Relaxed structures from a DFT study of these cases:
- dimethylbis(methylcyclopentadienyl)hafnium adsorbed on a full inhibitor layer of bis(dimethylamino)dimethylsilane (bound by SiMe2(NMe2)2 + H* → SiC4H12N* + C2H7N; 1.7 per nm²) on amorphous HfO2 with 6.7 OH per nm²
- the reaction O-H* + Hf(MeCp)2Me2 → O-Hf(MeCp)2Me* + CH4 (Hf(MeCp)2Me2 = dimethylbis(methylcyclopentadienyl)hafnium) at a full inhibitor layer of bis(dimethylamino)dimethylsilane (bound by SiMe2(NMe2)2 + H* → SiC4H12N* + C2H7N; 1.7 per nm²) on amorphous HfO2 with 6.7 OH per nm²
- the reaction O-H* + Hf(MeCp)2Me2 → O-Hf(MeCp)Me2* + MeCpH (Hf(MeCp)2Me2 = dimethylbis(methylcyclopentadienyl)hafnium) at a full inhibitor layer of bis(dimethylamino)dimethylsilane (bound by SiMe2(NMe2)2 + H* → SiC4H12N* + C2H7N; 1.7 per nm²) on amorphous HfO2 with 6.7 OH per nm²
- the reaction O-[C4H12NSi]* + Hf(MeCp)2Me2 → O-Hf(MeCp)2Me* + [C4H12NSi]Me (Hf(MeCp)2Me2 = dimethylbis(methylcyclopentadienyl)hafnium) at a full inhibitor layer of bis(dimethylamino)dimethylsilane (bound by SiMe2(NMe2)2 + H* → SiC4H12N* + C2H7N; 1.7 per nm²) on amorphous HfO2 with 6.7 OH per nm²
- dimethylbis(methylcyclopentadienyl)hafnium adsorbed on a full inhibitor layer of bis(dimethylamino)dimethylsilane (bound by SiMe2(NMe2)2 + H* → SiC4H12N* + C2H7N; 1.7 per nm²), less one molecule per cell, on amorphous HfO2 with 6.7 OH per nm²
- the reaction O-H* + Hf(MeCp)2Me2 → O-Hf(MeCp)2Me* + CH4 (Hf(MeCp)2Me2 = dimethylbis(methylcyclopentadienyl)hafnium) at a full inhibitor layer of bis(dimethylamino)dimethylsilane (bound by SiMe2(NMe2)2 + H* → SiC4H12N* + C2H7N; 1.7 per nm²), less one molecule per cell, on amorphous HfO2 with 6.7 OH per nm²
- the reaction O-H* + Hf(MeCp)2Me2 → O-Hf(MeCp)Me2* + MeCpH (Hf(MeCp)2Me2 = dimethylbis(methylcyclopentadienyl)hafnium) at a full inhibitor layer of bis(dimethylamino)dimethylsilane (bound by SiMe2(NMe2)2 + H* → SiC4H12N* + C2H7N; 1.7 per nm²), less one molecule per cell, on amorphous HfO2 with 6.7 OH per nm²
- the reaction O-[C4H12NSi]* + Hf(MeCp)2Me2 → O-Hf(MeCp)2Me* + [C4H12NSi]Me (Hf(MeCp)2Me2 = dimethylbis(methylcyclopentadienyl)hafnium) at a full inhibitor layer of bis(dimethylamino)dimethylsilane (bound by SiMe2(NMe2)2 + H* → SiC4H12N* + C2H7N; 1.7 per nm²), less one molecule per cell, on amorphous HfO2 with 6.7 OH per nm²

They can include metastable forms and reference structures, such as a clean host or a free molecule. Learned potentials proposed many of the starting structures, and made any amorphous part.

A slab (C18H45Hf29NO63Si), relaxed in r2SCAN+rVV10 with the first 49 atoms held:
157
Lattice="11.0452 0 0 -0.3012 10.8186 0 0 0 30" pbc="T T F"
H 3.936 6.808 6
O 4.147 7.473 6.655
H 0.503 1.544 7.021
H 2.618 3.776 7.005
O 1.034 0.885 7.479
O 1.971 3.436 7.627
H 6.892 8.544 7.691
O 1.544 9.102 7.87
O 9.528 8.735 8.066
Hf 3.057 7.979 8.209
H 4.377 10.627 8.22
O 2.018 6.307 8.3
O 4.565 9.685 8.312
O 6.901 8.257 8.61
Hf -0.088 9.996 8.559
O 10.165 4.413 8.75
Hf 2.333 1.742 8.914
O 4.261 1.958 8.916
Hf 1.026 4.792 8.981
H 6.879 6.044 8.958
O 9.872 0.572 9.287
O 6.962 5.309 9.578
O 7.571 2.533 9.751
Hf 8.725 8.243 9.782
O 1.72 0.124 9.932
Hf 5.617 9.168 10.042
O 1.548 3.061 10.13
Hf 8.717 4.309 10.109
O 3.958 7.954 10.117
Hf 5.618 2.347 10.356
O 9.403 6.454 10.389
O 10.53 9.066 10.431
O 5.564 0.263 10.567
Hf 8.797 1.012 10.78
O 7.66 9.826 10.836
O 0.983 5.385 10.872
O 5.046 4.194 10.951
O 6.887 7.56 10.973
O 9.74 2.813 11.216
Hf 6.206 5.764 11.69
O 1.466 8.172 11.661
Hf 0.733 10.249 11.7
Hf -0.152 6.857 11.828
Hf 0.517 3.438 11.92
O 7.726 4.499 11.956
O 4.279 2.079 12.061
O 6.846 1.814 12.203
Hf 3.387 7.977 12.179
O 5.192 9.052 12.168
O 9.956 0.16 12.267
O 0.984 1.474 12.343
O 4.166 6.117 12.323
O 10.302 5.034 12.602
O 2.787 10.193 12.583
Hf 5.152 0.309 12.667
Hf 7.388 8.711 12.729
Hf 4.026 4.002 12.786
O 9.419 8.092 12.787
O 2.082 3.872 13.156
O 6.754 6.904 13.452
O 6.681 10.456 13.492
Hf 7.475 3.121 13.622
O 5.789 4.286 13.591
O 0.453 9.902 13.716
O 0.399 6.865 13.912
Hf 10.793 1.063 13.99
O -0.056 3.144 14.243
O 3.05 8.108 14.231
O 8.878 1.735 14.258
O 4.418 0.107 14.604
Hf 10.237 5.143 14.586
Hf 10.163 8.596 14.734
Hf 2.239 10.091 14.734
O 8.294 4.707 14.806
H 5.803 4.973 14.825
O 7.973 8.782 14.811
O 6.564 1.85 15.04
O 3.23 5.203 14.956
Hf 7.909 0.154 15.136
O 1.589 1.192 15.087
O 3.903 2.853 15.195
Hf 1.886 3.315 15.156
Hf 1.959 6.784 15.336
Hf 7.447 6.749 15.354
O 9.643 10.525 15.393
O 9.492 6.849 15.629
O 5.875 5.437 15.748
O 0.775 5.038 15.815
O 1.049 8.628 15.811
Hf 4.904 1.363 16.147
Hf 4.257 4.718 16.739
O 6.281 10.76 16.734
O 6.648 7.75 16.895
H 6.183 9.835 17.032
O 3.495 0.25 17.158
O 2.437 3.61 17.23
O 2.94 6.419 17.15
H 0.225 10.477 17.167
H 7.572 4.567 17.339
O 5.258 2.98 17.422
H 6.03 7.286 17.477
H 1.789 4.219 17.61
H 8.322 3.041 17.755
H 3.208 6.95 17.911
H 3.795 8.524 17.908
H 1.075 8.132 18.15
H 5.879 3.15 18.195
C 8.026 4.015 18.163
C 0.41 10.244 18.202
O 5.081 5.529 18.416
H 0.225 5.571 18.351
H 8.933 4.538 18.496
H 10.172 1.777 18.579
H 0.776 2.387 18.641
C 0.853 9.013 18.725
H 7.875 6.948 18.991
C 3.939 8.782 18.964
H 5.871 1.2 19.111
H 3.68 2.81 19.141
H 5.016 8.922 19.079
Hf 2.717 10.662 19.053
C 0.055 1.745 19.154
N 7.052 3.835 19.242
C 0.546 0.337 19.277
C 0.421 5.55 19.424
Si 6.113 5.288 19.645
H 1.474 5.768 19.606
H 3.649 7.934 19.593
C 5.037 1.156 19.795
C 3.902 2.007 19.823
H 0.176 4.568 19.825
H 10.851 6.308 19.906
C 7.299 6.706 19.885
H 8.002 2.107 19.975
H 10.896 2.178 20.135
C 0.961 9.15 20.131
H 6.767 7.612 20.18
C 7.635 3.072 20.34
H 6.41 9.915 20.488
C 0.556 10.455 20.469
H 8 6.46 20.69
C 4.917 0.213 20.841
H 8.489 3.596 20.799
H 1.29 8.387 20.821
C 3.076 1.579 20.88
H 6.888 2.876 21.108
H 2.136 2.029 21.159
H 4.641 4.055 21.239
C 5.204 4.99 21.242
C 5.662 10.06 21.268
H 4.493 5.808 21.392
H 0.825 0.052 21.465
C 3.688 0.46 21.492
H 5.24 9.086 21.523
H 5.878 4.983 22.102
H 6.181 10.438 22.153
H 2.996 10.712 22.325

A slab (C17H41Hf29NO63Si), relaxed in r2SCAN+rVV10 with the first 49 atoms held:
152
Lattice="11.0452 0 0 -0.3012 10.8186 0 0 0 30" pbc="T T F"
H 3.936 6.808 6
O 4.147 7.473 6.655
H 0.503 1.544 7.021
H 2.618 3.776 7.005
O 1.034 0.885 7.479
O 1.971 3.436 7.627
H 6.892 8.544 7.691
O 1.544 9.102 7.87
O 9.528 8.735 8.066
Hf 3.057 7.979 8.209
H 4.377 10.627 8.22
O 2.018 6.307 8.3
O 4.565 9.685 8.312
O 6.901 8.257 8.61
Hf -0.088 9.996 8.559
O 10.165 4.413 8.75
Hf 2.333 1.742 8.914
O 4.261 1.958 8.916
Hf 1.026 4.792 8.981
H 6.879 6.044 8.958
O 9.872 0.572 9.287
O 6.962 5.309 9.578
O 7.571 2.533 9.751
Hf 8.725 8.243 9.782
O 1.72 0.124 9.932
Hf 5.617 9.168 10.042
O 1.548 3.061 10.13
Hf 8.717 4.309 10.109
O 3.958 7.954 10.117
Hf 5.618 2.347 10.356
O 9.403 6.454 10.389
O 10.53 9.066 10.431
O 5.564 0.263 10.567
Hf 8.797 1.012 10.78
O 7.66 9.826 10.836
O 0.983 5.385 10.872
O 5.046 4.194 10.951
O 6.887 7.56 10.973
O 9.74 2.813 11.216
Hf 6.206 5.764 11.69
O 1.466 8.172 11.661
Hf 0.733 10.249 11.7
Hf -0.152 6.857 11.828
Hf 0.517 3.438 11.92
O 7.726 4.499 11.956
O 4.279 2.079 12.061
O 6.846 1.814 12.203
Hf 3.387 7.977 12.179
O 5.192 9.052 12.168
O 9.957 0.161 12.265
O 0.986 1.474 12.342
O 4.166 6.117 12.322
O 10.303 5.034 12.603
O 2.787 10.192 12.584
Hf 5.155 0.311 12.669
Hf 7.389 8.711 12.729
Hf 4.027 4.003 12.787
O 9.419 8.092 12.786
O 2.082 3.875 13.157
O 6.754 6.905 13.451
O 6.681 10.456 13.492
Hf 7.476 3.122 13.624
O 5.79 4.288 13.59
O 0.451 9.901 13.713
O 0.4 6.865 13.914
Hf 10.795 1.064 13.99
O -0.054 3.144 14.243
O 3.048 8.105 14.231
O 8.88 1.735 14.255
O 4.416 0.109 14.609
Hf 10.238 5.143 14.587
Hf 10.163 8.596 14.735
Hf 2.239 10.087 14.722
O 8.295 4.707 14.806
H 5.802 4.974 14.827
O 7.974 8.784 14.809
O 6.569 1.852 15.04
O 3.232 5.208 14.961
Hf 7.911 0.156 15.136
O 1.592 1.19 15.086
O 3.905 2.856 15.196
Hf 1.89 3.313 15.155
Hf 1.956 6.783 15.343
Hf 7.445 6.75 15.353
O 9.645 10.526 15.392
O 9.49 6.85 15.626
O 5.875 5.438 15.749
O 0.776 5.036 15.816
O 1.049 8.633 15.809
Hf 4.907 1.367 16.152
Hf 4.258 4.722 16.745
O 6.285 10.764 16.734
O 6.642 7.756 16.887
H 6.185 9.839 17.034
O 3.515 0.279 17.19
O 2.435 3.616 17.231
O 2.922 6.413 17.167
H 0.246 10.519 17.175
H 7.598 4.592 17.344
O 5.263 2.987 17.425
H 6.025 7.294 17.472
H 1.783 4.24 17.576
H 8.355 3.07 17.765
H 3.201 6.951 17.919
H 3.789 8.532 17.914
H 1.076 8.162 18.145
H 5.892 3.161 18.192
C 8.049 4.042 18.172
C 0.426 10.279 18.21
O 5.087 5.539 18.415
H 10.256 1.838 18.531
H 8.95 4.572 18.512
H 0.85 2.438 18.746
C 0.86 9.042 18.726
H 7.86 6.986 18.976
C 3.949 8.792 18.967
H 5.89 1.206 19.134
H 5.027 8.93 19.068
Hf 2.733 10.676 19.075
C 0.09 1.782 19.178
H 3.706 2.82 19.174
N 7.066 3.854 19.24
C 0.565 0.366 19.29
Si 6.122 5.306 19.643
H 3.665 7.946 19.602
C 5.059 1.161 19.821
C 3.925 2.013 19.853
C 7.3 6.73 19.876
H 8.021 2.129 19.976
C 0.964 9.169 20.133
H 10.854 2.184 20.153
H 6.762 7.628 20.185
C 7.645 3.091 20.341
H 6.427 9.912 20.502
C 0.568 10.474 20.478
H 8.015 6.488 20.669
H 8.491 3.618 20.809
H 1.284 8.398 20.819
C 4.937 0.211 20.86
C 3.098 1.581 20.909
H 6.893 2.887 21.102
H 2.158 2.03 21.189
C 5.222 5.008 21.245
H 4.667 4.069 21.251
C 5.676 10.05 21.28
H 4.506 5.821 21.394
H 0.838 0.064 21.477
C 3.708 0.458 21.514
H 5.25 9.075 21.522
H 5.903 5.011 22.099
H 6.194 10.415 22.172
H 3.015 10.704 22.343

A slab (C18H45Hf29NO63Si), relaxed in r2SCAN+rVV10 with the first 49 atoms held:
157
Lattice="11.0452 0 0 -0.3012 10.8186 0 0 0 30" pbc="T T F"
H 3.936 6.808 6
O 4.147 7.473 6.655
H 0.503 1.544 7.021
H 2.618 3.776 7.005
O 1.034 0.885 7.479
O 1.971 3.436 7.627
H 6.892 8.544 7.691
O 1.544 9.102 7.87
O 9.528 8.735 8.066
Hf 3.057 7.979 8.209
H 4.377 10.627 8.22
O 2.018 6.307 8.3
O 4.565 9.685 8.312
O 6.901 8.257 8.61
Hf -0.088 9.996 8.559
O 10.165 4.413 8.75
Hf 2.333 1.742 8.914
O 4.261 1.958 8.916
Hf 1.026 4.792 8.981
H 6.879 6.044 8.958
O 9.872 0.572 9.287
O 6.962 5.309 9.578
O 7.571 2.533 9.751
Hf 8.725 8.243 9.782
O 1.72 0.124 9.932
Hf 5.617 9.168 10.042
O 1.548 3.061 10.13
Hf 8.717 4.309 10.109
O 3.958 7.954 10.117
Hf 5.618 2.347 10.356
O 9.403 6.454 10.389
O 10.53 9.066 10.431
O 5.564 0.263 10.567
Hf 8.797 1.012 10.78
O 7.66 9.826 10.836
O 0.983 5.385 10.872
O 5.046 4.194 10.951
O 6.887 7.56 10.973
O 9.74 2.813 11.216
Hf 6.206 5.764 11.69
O 1.466 8.172 11.661
Hf 0.733 10.249 11.7
Hf -0.152 6.857 11.828
Hf 0.517 3.438 11.92
O 7.726 4.499 11.956
O 4.279 2.079 12.061
O 6.846 1.814 12.203
Hf 3.387 7.977 12.179
O 5.192 9.052 12.168
O 9.977 0.176 12.251
O 1.01 1.504 12.376
O 4.145 6.13 12.376
Hf 5.163 0.313 12.646
O 10.3 5.046 12.612
O 2.782 10.181 12.563
Hf 4.031 3.935 12.77
O 9.394 8.104 12.778
Hf 7.362 8.702 12.755
O 2.063 4.114 13.207
O 5.791 4.369 13.544
O 6.727 6.904 13.466
O 6.655 10.464 13.524
Hf 7.439 3.17 13.615
O 0.433 9.897 13.75
O 0.374 6.904 13.931
Hf 10.72 1.039 13.99
O -0.085 3.127 14.204
O 8.806 1.721 14.286
O 2.995 8.134 14.265
O 4.374 0.287 14.507
Hf 10.296 5.153 14.588
O 3.861 3.013 14.713
Hf 10.085 8.597 14.735
O 8.338 4.69 14.796
O 7.939 8.768 14.817
Hf 2.269 10.138 14.753
O 6.463 1.971 15.024
O 1.513 1.19 15.088
Hf 1.864 3.199 15.076
H 5.68 4.847 15.108
Hf 7.827 0.169 15.184
Hf 7.4 6.642 15.367
O 9.569 10.532 15.407
Hf 1.887 6.957 15.459
O 9.477 6.821 15.624
O 0.97 5 15.717
Hf 4.769 1.623 16.036
O 5.857 5.316 15.964
O 0.975 8.637 15.952
O 6.406 0.162 16.705
O 3.253 6.232 16.665
O 3.142 10.801 16.659
O 2.914 3.108 16.921
O 6.766 7.68 16.927
H 7.93 4.078 17.043
H 5.872 10.184 17.206
H 8.37 2.438 17.482
Hf 4.381 4.854 17.545
H 2.789 10.646 17.548
O 5.332 2.906 17.589
H 6.317 7.173 17.621
H 2.51 2.985 17.789
C 8.36 3.475 17.843
H 0.396 2.614 17.865
H 9.401 3.783 18.004
H 6.16 3.006 18.147
H 3.692 8.082 18.091
H 8.939 6.347 18.28
H 0.861 8.764 18.412
H 1.369 1.386 18.699
O 5.798 5.661 18.683
H 10.666 1.336 18.779
C 0.478 2.016 18.774
N 7.54 3.568 19.048
C 3.77 8.451 19.124
O 3.25 4.539 19.176
H -0.007 4.897 19.153
H 5.988 8.977 19.156
C 8.483 6.415 19.271
C 4.973 9.311 19.326
H 8.11 7.438 19.369
C 1.197 8.901 19.446
C 2.619 9.339 19.494
H 7.886 1.571 19.59
Si 7.094 5.205 19.566
H 3.794 7.541 19.737
C 4.575 10.531 19.742
H 0.538 9.63 19.92
C 3.12 10.547 19.852
H 5.516 0.556 19.963
C 7.915 2.567 20.048
C 0.461 2.89 19.99
C 0.135 4.27 20.022
H 9.266 6.268 20.017
H 1.063 7.94 19.952
H 2.848 0.577 20.204
H 8.92 2.727 20.454
H 7.205 2.575 20.875
Hf 2.469 4.172 20.868
H 4.695 2.498 21.197
C 0.606 2.464 21.336
C 0.062 4.683 21.377
C 6.701 5.17 21.379
H 5.878 4.498 21.626
H 0.851 1.461 21.656
H -0.146 5.682 21.73
H 6.414 6.177 21.693
H 2.332 6.915 21.689
C 3.831 2.701 21.84
H 7.571 4.873 21.969
C 2.855 6.019 22.037
H 3.93 6.235 21.976
H 3.455 1.74 22.192
C 0.347 3.562 22.185
H 4.218 3.229 22.725
H 2.608 5.898 23.097
H 0.408 3.558 23.264

A slab (C12H37Hf29NO63Si), relaxed in r2SCAN+rVV10 with the first 49 atoms held:
143
Lattice="11.0452 0 0 -0.3012 10.8186 0 0 0 30" pbc="T T F"
H 3.936 6.808 6
O 4.147 7.473 6.655
H 0.503 1.544 7.021
H 2.618 3.776 7.005
O 1.034 0.885 7.479
O 1.971 3.436 7.627
H 6.892 8.544 7.691
O 1.544 9.102 7.87
O 9.528 8.735 8.066
Hf 3.057 7.979 8.209
H 4.377 10.627 8.22
O 2.018 6.307 8.3
O 4.565 9.685 8.312
O 6.901 8.257 8.61
Hf -0.088 9.996 8.559
O 10.165 4.413 8.75
Hf 2.333 1.742 8.914
O 4.261 1.958 8.916
Hf 1.026 4.792 8.981
H 6.879 6.044 8.958
O 9.872 0.572 9.287
O 6.962 5.309 9.578
O 7.571 2.533 9.751
Hf 8.725 8.243 9.782
O 1.72 0.124 9.932
Hf 5.617 9.168 10.042
O 1.548 3.061 10.13
Hf 8.717 4.309 10.109
O 3.958 7.954 10.117
Hf 5.618 2.347 10.356
O 9.403 6.454 10.389
O 10.53 9.066 10.431
O 5.564 0.263 10.567
Hf 8.797 1.012 10.78
O 7.66 9.826 10.836
O 0.983 5.385 10.872
O 5.046 4.194 10.951
O 6.887 7.56 10.973
O 9.74 2.813 11.216
Hf 6.206 5.764 11.69
O 1.466 8.172 11.661
Hf 0.733 10.249 11.7
Hf -0.152 6.857 11.828
Hf 0.517 3.438 11.92
O 7.726 4.499 11.956
O 4.279 2.079 12.061
O 6.846 1.814 12.203
Hf 3.387 7.977 12.179
O 5.192 9.052 12.168
O 9.986 0.181 12.244
O 1.016 1.511 12.377
O 4.155 6.126 12.379
Hf 5.175 0.309 12.64
O 10.298 5.047 12.608
O 2.78 10.18 12.558
Hf 4.035 3.928 12.776
O 9.39 8.109 12.769
Hf 7.366 8.696 12.752
O 2.074 4.113 13.217
O 6.728 6.898 13.469
O 6.675 10.467 13.5
Hf 7.458 3.174 13.606
O 5.789 4.34 13.557
O 0.433 9.904 13.743
O 0.361 6.924 13.928
Hf 10.73 1.047 13.987
O -0.087 3.139 14.208
O 8.817 1.723 14.268
O 2.986 8.127 14.264
O 4.4 0.222 14.505
Hf 10.286 5.173 14.584
Hf 10.089 8.596 14.731
Hf 2.263 10.127 14.742
O 3.85 2.978 14.779
O 8.326 4.694 14.801
O 7.936 8.775 14.814
O 6.491 1.941 15.017
O 1.51 1.195 15.097
Hf 1.85 3.212 15.095
H 5.659 4.851 15.116
Hf 7.851 0.156 15.166
Hf 7.378 6.648 15.382
O 9.582 10.535 15.401
Hf 1.886 6.97 15.494
O 9.46 6.83 15.617
O 0.949 5.042 15.703
O 0.965 8.661 15.944
Hf 4.816 1.577 16
O 5.825 5.34 15.959
O 3.418 0.001 16.664
O 6.419 0.074 16.68
O 3.238 6.29 16.728
H 7.941 3.793 16.898
O 6.747 7.717 16.93
O 2.709 3.326 16.996
H 5.928 10.015 17.047
H 8.22 2.114 17.354
H 2.87 0.019 17.454
O 5.233 2.892 17.538
Hf 4.353 4.875 17.579
H 6.339 7.212 17.649
C 8.305 3.153 17.701
H 1.102 1.44 17.812
H 2.156 3.422 17.782
H 9.37 3.356 17.875
H 8.971 6.026 17.984
H 6.073 2.949 18.115
H 10.684 0.759 18.498
H 0.322 4.095 18.594
O 5.898 5.556 18.641
C 0.643 1.118 18.75
N 7.496 3.318 18.907
C 8.666 6.068 19.032
H 1.203 0.26 19.13
H 8.435 7.115 19.246
O 3.355 4.623 19.299
H 3.734 1.25 19.418
Si 7.2 4.994 19.438
H 7.698 1.307 19.474
C 0.379 3.593 19.553
H 9.526 5.776 19.635
C 0.574 2.204 19.775
C 7.852 2.303 19.903
H 8.899 2.383 20.219
C 3.784 1.645 20.44
H 4.839 1.904 20.607
Hf 2.618 3.522 20.664
H 7.219 2.39 20.783
C 0.265 4.235 20.814
H 0.148 5.297 20.979
H 3.533 0.83 21.124
C 0.576 2.005 21.179
C 6.903 4.958 21.269
H 6.104 4.265 21.537
H 6.598 5.951 21.605
H 0.724 1.052 21.666
C 0.374 3.245 21.818
H 7.801 4.672 21.822
C 3.232 4.36 22.628
H 4.264 4.726 22.607
H 0.352 3.42 22.883
H 2.607 5.197 22.957
H 3.173 3.596 23.413

A slab (C18H45Hf29NO63Si), relaxed in r2SCAN+rVV10 with the first 49 atoms held:
157
Lattice="11.0452 0 0 -0.3012 10.8186 0 0 0 30" pbc="T T F"
H 3.936 6.808 6
O 4.147 7.473 6.655
H 0.503 1.544 7.021
H 2.618 3.776 7.005
O 1.034 0.885 7.479
O 1.971 3.436 7.627
H 6.892 8.544 7.691
O 1.544 9.102 7.87
O 9.528 8.735 8.066
Hf 3.057 7.979 8.209
H 4.377 10.627 8.22
O 2.018 6.307 8.3
O 4.565 9.685 8.312
O 6.901 8.257 8.61
Hf -0.088 9.996 8.559
O 10.165 4.413 8.75
Hf 2.333 1.742 8.914
O 4.261 1.958 8.916
Hf 1.026 4.792 8.981
H 6.879 6.044 8.958
O 9.872 0.572 9.287
O 6.962 5.309 9.578
O 7.571 2.533 9.751
Hf 8.725 8.243 9.782
O 1.72 0.124 9.932
Hf 5.617 9.168 10.042
O 1.548 3.061 10.13
Hf 8.717 4.309 10.109
O 3.958 7.954 10.117
Hf 5.618 2.347 10.356
O 9.403 6.454 10.389
O 10.53 9.066 10.431
O 5.564 0.263 10.567
Hf 8.797 1.012 10.78
O 7.66 9.826 10.836
O 0.983 5.385 10.872
O 5.046 4.194 10.951
O 6.887 7.56 10.973
O 9.74 2.813 11.216
Hf 6.206 5.764 11.69
O 1.466 8.172 11.661
Hf 0.733 10.249 11.7
Hf -0.152 6.857 11.828
Hf 0.517 3.438 11.92
O 7.726 4.499 11.956
O 4.279 2.079 12.061
O 6.846 1.814 12.203
Hf 3.387 7.977 12.179
O 5.192 9.052 12.168
O 9.965 0.17 12.246
O 0.992 1.483 12.334
O 4.178 6.114 12.341
O 2.795 10.17 12.539
Hf 5.177 0.299 12.638
O 10.288 5.04 12.586
Hf 4.034 3.984 12.783
O 9.39 8.095 12.787
Hf 7.367 8.715 12.77
O 2.086 3.924 13.154
O 6.73 6.891 13.475
Hf 7.476 3.125 13.612
O 5.781 4.257 13.623
O 6.694 10.473 13.557
O 0.45 9.893 13.712
O 0.375 6.866 13.91
Hf 10.774 1.061 13.963
O -0.074 3.155 14.196
O 3.005 8.114 14.244
O 8.855 1.732 14.282
O 4.403 0.168 14.508
Hf 10.213 5.143 14.57
Hf 10.14 8.578 14.728
Hf 2.236 10.087 14.741
O 8.271 4.697 14.8
O 7.931 8.744 14.871
H 5.769 4.863 14.959
O 1.555 1.222 15.056
O 6.57 1.9 15.148
Hf 1.857 3.323 15.132
O 3.186 5.23 15.063
Hf 7.929 0.162 15.246
O 3.877 2.856 15.173
O 9.635 10.491 15.313
Hf 7.421 6.681 15.377
Hf 1.899 6.812 15.358
O 9.458 6.823 15.619
O 0.723 5.035 15.821
O 5.855 5.31 15.877
O 0.964 8.626 15.86
Hf 4.887 1.352 16.05
O 6.089 10.632 16.636
O 3.083 10.687 16.698
Hf 4.153 4.732 16.848
H 11.021 0.768 16.929
H 5.961 9.697 16.874
H 7.61 3.471 17.018
O 6.657 7.606 16.991
H 10.389 2.418 17.059
O 2.329 3.577 17.224
O 2.885 6.516 17.178
H 2.47 10.77 17.434
H 1.613 4.147 17.533
C 10.462 1.449 17.566
O 4.927 2.827 17.575
H 6.121 7.043 17.567
H 9.522 9.754 17.687
N 9.108 0.915 17.814
H 8.942 4.171 17.947
C 7.994 3.625 18.027
H 2.992 7.031 17.98
H 5.426 2.893 18.392
H 4.486 8.467 18.38
C 8.928 10.372 18.364
H -0.01 1.591 18.493
H 7.94 9.921 18.469
H 7.298 4.282 18.556
O 4.824 5.464 18.59
H 6.116 0.714 18.869
Si 8.278 2.026 18.942
H 1.213 5.701 18.885
H 9.428 10.357 19.345
H 6.907 8.06 19.423
C 4.708 8.36 19.433
C 6.747 1.186 19.62
H 2.879 3.469 19.601
C 1.061 5.79 19.961
C 5.99 8.16 19.985
H 6.145 1.894 20.199
H 10.252 2.957 20.185
H 0.142 5.253 20.213
H 0.883 6.846 20.178
H 7.048 0.398 20.316
C 9.363 2.374 20.433
Hf 4.636 6.019 20.439
H 2.706 8.519 20.406
C 2.966 4.081 20.488
C 3.773 8.372 20.494
H 7.439 5.622 20.639
C 2.214 5.259 20.752
H 9.69 1.461 20.937
H 6.621 4.086 20.914
H 8.784 2.957 21.155
C 6.591 5.154 21.15
C 5.871 8.106 21.399
H 4.576 3.074 21.643
C 3.862 3.877 21.555
C 4.501 8.229 21.708
C 2.643 5.75 22.012
H 7.844 7.498 21.988
H 6.765 5.24 22.227
C 6.997 8.063 22.376
C 3.667 4.915 22.501
H 2.248 6.629 22.498
H 7.345 9.078 22.591
H 4.083 8.224 22.704
H 6.692 7.613 23.322
H 4.214 5.046 23.423
